Relaxed surfaces of Ba4Ge3O10 (C2/c)

Miller indices refer to the conventional cell with roughly a = 10.5 Å, b = 5.9 Å, c = 37.3 Å, beta = 96.7°. A slab's termination, or an adsorbate's site, needn't be the most stable one. Unless it was free, the lattice is the bulk crystal's, which may come from another functional.

A (111) slab (64 Ba, 48 Ge and 160 O atoms), relaxed in r2SCAN with the first 132 atoms held:
272
Lattice="6.0352 0 0 -0.9332 37.7305 0 0 0 39.6245" pbc="T T F"
Ge 4.394 11.626 15.101
Ge 4.593 18.172 15.136
O 3.109 22.066 15.097
O 2.999 10.605 15.253
O 4.953 27.075 15.305
O 2.763 33.824 15.325
O 5.786 3.129 15.373
Ba 2.497 7.732 15.377
Ba -0.556 34.259 15.431
O 5.316 8.174 15.488
O 3.078 14.907 15.592
Ge 3.433 23.834 15.601
O 4.981 31.388 15.585
O 4.921 19.928 15.678
Ge 3.581 30.372 15.711
O 2.016 27.259 15.788
Ba 1.427 12.841 16.027
O 2.151 31.268 16.323
Ba 0.299 0.54 16.405
O 1.934 24.226 16.395
Ge 3.636 27.361 16.406
O 4.86 12.321 16.62
O 4.867 17.319 16.631
O 1.35 36.557 16.586
O 2.243 5.307 16.673
Ba 5.479 5.723 16.676
Ba 1.544 16.92 16.656
O 4.785 23.843 16.691
Ge 2.49 33.027 16.847
Ba 0.677 22.084 16.928
O 3.939 29.122 16.947
O 4.178 36.108 17.023
O 2.131 2.702 17.643
O 0.959 33.447 17.567
Ba 5.393 9.74 17.661
Ge 2.647 36.528 17.743
O 1.286 7.981 17.899
Ba 4.527 14.904 17.934
Ba 0.592 26.101 17.914
O 3.828 26.517 17.917
O 1.203 14.505 17.959
O 1.21 19.504 17.97
O 3.787 32.997 18.004
Ge 2.434 4.463 18.184
O 4.136 7.598 18.195
Ba -0.264 31.285 18.185
O 3.92 0.557 18.267
Ba 4.643 18.983 18.563
O 4.054 4.565 18.801
Ge 2.489 1.452 18.878
O 1.149 11.896 18.912
O 1.09 0.436 19.005
Ge 2.637 7.991 18.989
O 2.993 16.917 18.997
O 0.754 23.65 19.102
Ba 3.573 24.093 19.213
O 0.284 28.695 19.216
Ba -0.342 35.296 19.158
O 1.117 4.749 19.284
O 3.072 21.219 19.336
O 2.374 35.73 19.265
O 2.961 9.759 19.493
Ge 1.477 13.652 19.454
Ge 1.676 20.198 19.489
O 0.084 17.095 19.642
Ba 5.554 2.659 19.792
Ba 3.695 28.18 19.832
O 3.13 13.745 19.983
Ge 1.538 10.642 20.135
O 0.253 21.081 20.131
Ge 1.737 17.188 20.171
O 0.142 9.621 20.288
O 2.097 26.09 20.34
O 2.93 2.144 20.408
Ba 5.676 6.747 20.412
O -0.093 32.84 20.36
O 2.46 7.189 20.523
Ba 2.623 33.274 20.466
O 0.221 13.922 20.627
Ge 0.577 22.849 20.636
O 2.125 30.404 20.619
O 2.065 18.944 20.713
Ge 0.725 29.388 20.746
O 5.195 26.275 20.823
Ba 4.606 11.857 21.062
O 5.113 23.242 21.429
Ge 0.78 26.377 21.441
O -0.706 30.283 21.358
Ba 2.544 37.286 21.44
O 4.529 35.573 21.621
O 5.421 4.322 21.708
Ba 2.622 4.739 21.711
O 2.004 11.336 21.655
Ba 4.723 15.935 21.691
O 2.011 16.335 21.665
O 1.928 22.859 21.726
Ge -0.367 32.043 21.882
Ba 3.856 21.1 21.963
O 1.083 28.137 21.982
O 1.322 35.123 22.057
O 4.138 32.463 22.602
O 5.31 1.718 22.678
Ba 2.537 8.755 22.696
Ge -0.209 35.543 22.777
O 4.465 6.997 22.933
Ba 3.771 25.116 22.949
O 4.382 13.521 22.994
Ba 1.67 13.92 22.968
O 4.389 18.519 23.004
O 0.972 25.533 22.952
O 0.93 32.013 23.039
Ge 5.613 3.479 23.219
O 1.28 6.613 23.23
Ba 2.915 30.3 23.219
O 0.13 37.303 23.301
Ba 1.787 17.999 23.598
O 1.198 3.581 23.836
Ge 5.668 0.468 23.913
O 4.328 10.912 23.947
Ge 5.816 7.006 24.024
O 0.136 15.933 24.032
O 3.335 37.182 24.04
O 3.933 22.666 24.136
Ba 0.717 23.108 24.247
Ba 2.837 34.312 24.193
O 4.296 3.765 24.319
O 3.463 27.711 24.251
O -0.482 34.746 24.299
O 0.215 20.235 24.371
O 0.105 8.774 24.528
Ge 4.656 12.668 24.489
Ge 4.855 19.214 24.524
O 0.741 21.273 8.062
Ba 4.324 20.686 8.372
O 0.499 25.386 8.995
O -0.205 30.803 9.186
O 2.881 18.73 9.258
Ba 3.007 25.735 9.28
O 2.795 22.911 9.363
Ge 1.278 22.055 9.478
O -0.24 18.91 9.625
Ba 3.456 30.098 9.757
Ge 1.415 19.062 10.097
O -0.063 22.898 10.324
O 1.991 27.931 10.324
O -0.341 34.713 10.336
Ge 0.22 24.709 10.544
Ge 0.429 31.42 10.637
O 1.913 32.356 10.579
Ba 2.178 34.969 10.551
O 1.651 20.772 10.758
O 4.936 28.318 10.819
Ge 0.577 28.337 11.271
O 4.828 6.087 11.391
O 4.772 25.166 11.357
Ba 3.255 1.467 11.489
Ba 4.338 18.056 11.515
O 1.552 18.102 11.612
O 1.624 24.806 11.611
O 5.159 32.179 11.632
O 4.109 37.589 11.623
O 0.982 30.086 11.758
Ba 2.44 6.765 11.903
Ba 3.544 23.006 11.89
Ge -0.648 33.989 11.862
O 1.026 37.175 11.922
O 3.853 34.413 12.605
Ge -0.529 37.507 12.642
O 4.736 3.573 12.658
Ba 2.241 10.755 12.818
O 3.965 15.464 12.821
Ba 3.498 27.117 12.797
O 0.712 27.508 12.826
Ge 5.191 5.338 12.9
O 3.963 8.912 12.978
O 4.069 20.41 12.971
O 0.719 34.139 12.974
O 0.937 8.636 13.139
Ba 1.412 16.094 13.121
O 0.721 1.593 13.169
Ba 2.622 32.198 13.155
Ba 1.424 20.028 13.415
O 0.82 5.411 13.458
Ge 5.32 2.392 13.873
Ge 5.434 8.937 13.919
O 3.797 12.818 13.904
O -0.162 17.885 14.01
O 3.914 1.383 14.051
O 3.934 5.805 14.074
O 3.622 24.62 14.07
Ba 0.422 25.128 14.093
Ba 2.5 36.206 14.124
O 3.149 29.673 14.189
O -0.74 36.766 14.2
Ge 4.256 14.606 14.295
O -0.096 22.162 14.308
O 5.768 10.745 14.35
Ge 4.523 21.18 14.461
O 2.932 18.032 14.615
Ba 0.516 29.151 14.709
Ba 2.364 3.606 14.764
O -0.101 14.55 14.781
O 3.315 16.29 24.843
Ba 2.698 1.688 24.916
Ba 0.85 27.233 24.86
O 0.282 12.808 25.01
Ge 4.726 9.66 25.163
O 3.31 8.678 25.316
Ge 4.994 16.234 25.33
O 3.481 20.095 25.274
O 0.065 1.167 25.436
O 3.021 31.804 25.425
Ba 2.792 5.712 25.532
Ba -0.219 32.364 25.5
O 5.627 6.22 25.555
O 3.376 12.955 25.615
O 5.315 25.035 25.551
O -0.7 29.457 25.573
O 5.452 18.022 25.721
Ge 3.816 21.902 25.705
Ge 3.929 28.448 25.751
Ba 1.79 10.812 26.209
O 2.394 25.428 26.167
Ba 1.802 14.746 26.503
O 2.277 22.204 26.486
O 2.493 29.247 26.455
Ba -0.341 36.372 26.47
O 5.286 21.928 26.646
O 5.181 10.43 26.654
Ge 4.059 25.502 26.725
O 1.562 34.431 26.651
O 2.502 3.332 26.798
Ba 5.751 3.722 26.828
O 5.284 15.376 26.804
Ba 0.973 20.085 26.806
O 4.513 27.267 26.967
Ge 2.81 31.063 26.982
O 4.463 34.157 27.019
Ba 5.705 7.834 27.735
Ba 0.774 24.075 27.721
O 1.254 31.396 27.702
Ge 2.929 34.581 27.762
O 2.232 0.754 27.867
O 1.59 6.034 28.014
O 1.662 12.738 28.012
O 4.207 30.981 28.001
O 3.157 36.392 27.992
Ba 4.912 12.784 28.11
Ba -0.041 29.373 28.135
O 4.421 24.753 28.234
O 4.478 5.674 28.268
Ge 2.637 2.503 28.353
O 4.313 2.522 28.805
O 1.563 10.068 28.866
O 0.368 36.214 29.046
Ge 1.852 37.151 28.987
Ge 2.994 6.131 29.081
Ba 0.103 33.601 29.074
O 1.224 2.909 29.3
O 3.277 7.942 29.301
O 2.622 33.857 29.288
Ge 1.799 11.778 29.527
Ba 5.793 0.742 29.867
O 3.454 11.93 29.999
Ge 1.936 8.784 30.147
Ba 0.208 5.105 30.344
O 0.419 7.929 30.261
O 3.419 0.037 30.438
O 0.333 12.11 30.367
O 2.715 5.454 30.629
Ba 4.925 10.154 31.253
O 2.473 9.567 31.563

A (10-1) slab (48 Ba, 36 Ge and 120 O atoms), relaxed in r2SCAN with the first 120 atoms held:
204
Lattice="5.8716 0 0 0 37.5463 0 0 0 33.7237" pbc="T T F"
O 0.314 16.572 12.448
Ba 2.945 17.328 12.44
O 2.622 35.345 12.448
Ba 5.863 36.101 12.44
O 1.306 7.519 12.52
O 1.63 26.292 12.52
Ba 2.734 5.44 12.824
Ba 0.202 24.213 12.824
Ge 4.76 13.427 12.964
Ge 4.048 32.2 12.964
Ba 5.662 2.625 13.1
Ba 3.145 21.399 13.1
O 4.175 0.555 13.333
O 4.632 19.328 13.333
Ba 2.947 9.517 13.486
O 0.237 10.256 13.487
Ba 5.86 28.291 13.486
O 2.698 29.03 13.487
O 1.312 0.536 13.806
O 3.779 12.294 13.84
O 1.624 19.309 13.806
O 5.029 31.067 13.84
Ge 5.819 16.103 14.081
Ge 2.988 34.876 14.081
O 5.83 14.237 14.156
O 2.977 33.01 14.156
Ge 2.884 0.927 14.442
O 2.894 2.792 14.368
Ge 0.052 19.7 14.442
O 0.042 21.565 14.368
O 0.843 4.736 14.684
O 4.248 16.493 14.717
O 2.093 23.509 14.684
O 4.56 35.266 14.717
O 3.173 6.773 15.036
Ba 0.011 7.512 15.037
O 5.634 25.546 15.036
Ba 2.925 26.285 15.037
O 1.239 16.475 15.191
O 1.697 35.248 15.191
Ba 2.726 14.404 15.423
Ba 0.21 33.177 15.423
Ge 1.824 3.602 15.559
Ge 1.112 22.376 15.559
Ba 5.67 11.589 15.699
Ba 3.138 30.362 15.699
O 4.241 9.511 16.003
O 4.566 28.284 16.003
O 3.25 0.457 16.075
Ba 2.927 18.474 16.083
O 5.558 19.23 16.075
Ba 0.009 37.247 16.083
O 1.361 9.504 16.322
O 1.574 28.277 16.322
O 0.864 2.466 16.451
O 2.072 21.239 16.451
O 2.919 4.41 16.728
Ge 2.898 6.276 16.678
O 0.017 23.183 16.728
Ge 0.038 25.049 16.678
Ge 2.898 9.881 17.046
O 2.919 11.747 16.996
Ge 0.038 28.654 17.046
O 0.017 30.52 16.996
O 0.864 13.691 17.273
O 2.072 32.464 17.273
O 1.361 6.654 17.402
O 1.574 25.427 17.402
O 3.25 15.7 17.648
Ba 0.009 16.456 17.64
O 5.558 34.473 17.648
Ba 2.927 35.229 17.64
O 4.241 6.647 17.721
O 4.566 25.42 17.721
Ba 5.67 4.568 18.024
Ba 3.138 23.341 18.024
Ge 1.824 12.555 18.165
Ge 1.112 31.328 18.165
Ba 2.726 1.753 18.301
Ba 0.21 20.527 18.301
O 1.697 18.456 18.533
O 1.239 37.229 18.533
Ba 0.011 8.645 18.687
O 3.173 9.384 18.687
Ba 2.925 27.419 18.687
O 5.634 28.158 18.687
O 0.843 11.422 19.04
O 4.56 18.437 19.007
O 2.093 30.195 19.04
O 4.248 37.21 19.007
Ge 2.884 15.231 19.281
Ge 0.052 34.004 19.281
O 2.894 13.365 19.356
O 0.042 32.138 19.356
Ge 5.819 0.055 19.643
O 5.83 1.92 19.568
Ge 2.988 18.828 19.643
O 2.977 20.693 19.568
O 3.779 3.864 19.884
O 1.312 15.621 19.917
O 5.029 22.637 19.884
O 1.624 34.394 19.917
O 0.237 5.901 20.237
Ba 2.947 6.64 20.237
O 2.698 24.674 20.237
Ba 5.86 25.413 20.237
O 4.175 15.603 20.391
O 4.632 34.376 20.391
Ba 5.662 13.532 20.623
Ba 3.145 32.305 20.623
Ge 4.76 2.73 20.759
Ge 4.048 21.504 20.759
Ba 2.734 10.717 20.9
Ba 0.202 29.49 20.9
O 1.306 8.639 21.203
O 1.63 27.412 21.203
Ba 5.863 17.602 21.284
O 2.622 18.358 21.276
Ba 2.945 36.375 21.284
O 0.314 37.132 21.276
Ba 2.637 3.334 8.236
Ba 0.299 22.107 8.236
O 1.411 1.248 8.601
O 1.525 20.021 8.601
O 4.226 1.392 8.735
O 4.582 20.165 8.735
Ge 5.8 1.624 9.391
O 0.118 3.491 9.433
Ge 3.007 20.397 9.391
O 2.818 22.264 9.433
O 3.685 5.453 9.499
O 5.123 24.226 9.499
O 0.308 7.52 9.849
O 2.627 26.293 9.849
Ba 2.831 8.232 10.042
Ba 0.105 27.005 10.042
Ge 4.787 4.44 10.362
Ge 4.021 23.213 10.362
Ba 2.92 0.621 10.914
O 1.342 10.373 10.887
Ba 2.572 12.541 10.888
Ba 0.015 19.394 10.914
O 1.594 29.146 10.887
Ba 0.364 31.315 10.888
O 0.067 0.899 10.995
O 2.868 19.672 10.995
O 3.784 3.256 11.213
O 4.188 10.428 11.184
O 5.023 22.029 11.213
O 4.619 29.201 11.184
Ge 5.828 7.111 11.471
Ge 2.98 25.884 11.471
O 5.756 5.245 11.636
O 3.051 24.018 11.636
Ge 5.786 10.714 11.829
O 5.841 12.585 11.803
Ge 3.021 29.487 11.829
O 2.966 31.358 11.803
O 4.287 7.532 12.19
O 3.652 14.506 12.169
O 4.52 26.305 12.19
O 5.156 33.28 12.169
O 4.287 8.625 21.533
O 4.52 27.399 21.533
O 3.652 1.651 21.555
O 5.156 20.424 21.555
O 5.841 3.572 21.92
Ge 5.786 5.444 21.895
O 2.966 22.346 21.92
Ge 3.021 24.217 21.895
O 5.756 10.912 22.088
O 3.051 29.685 22.088
Ge 5.828 9.047 22.252
Ge 2.98 27.82 22.252
O 4.188 5.729 22.539
O 3.784 12.901 22.511
O 4.619 24.502 22.539
O 5.023 31.674 22.511
O 0.067 15.258 22.728
O 2.868 34.031 22.728
Ba 2.572 3.616 22.835
O 1.342 5.784 22.836
Ba 2.92 15.536 22.809
Ba 0.364 22.389 22.835
O 1.594 24.557 22.836
Ba 0.015 34.309 22.809
Ge 4.787 11.717 23.362
Ge 4.021 30.49 23.362
Ba 2.831 7.925 23.682
Ba 0.105 26.698 23.682
O 0.308 8.637 23.874
O 2.627 27.411 23.874
O 3.685 10.704 24.225
O 5.123 29.478 24.225
O 0.118 12.667 24.291
Ge 5.8 14.533 24.332
O 2.818 31.44 24.291
Ge 3.007 33.306 24.332
O 4.226 14.765 24.989
O 4.582 33.538 24.989
O 1.411 14.909 25.122
O 1.525 33.682 25.122
Ba 2.637 12.823 25.488
Ba 0.299 31.596 25.488
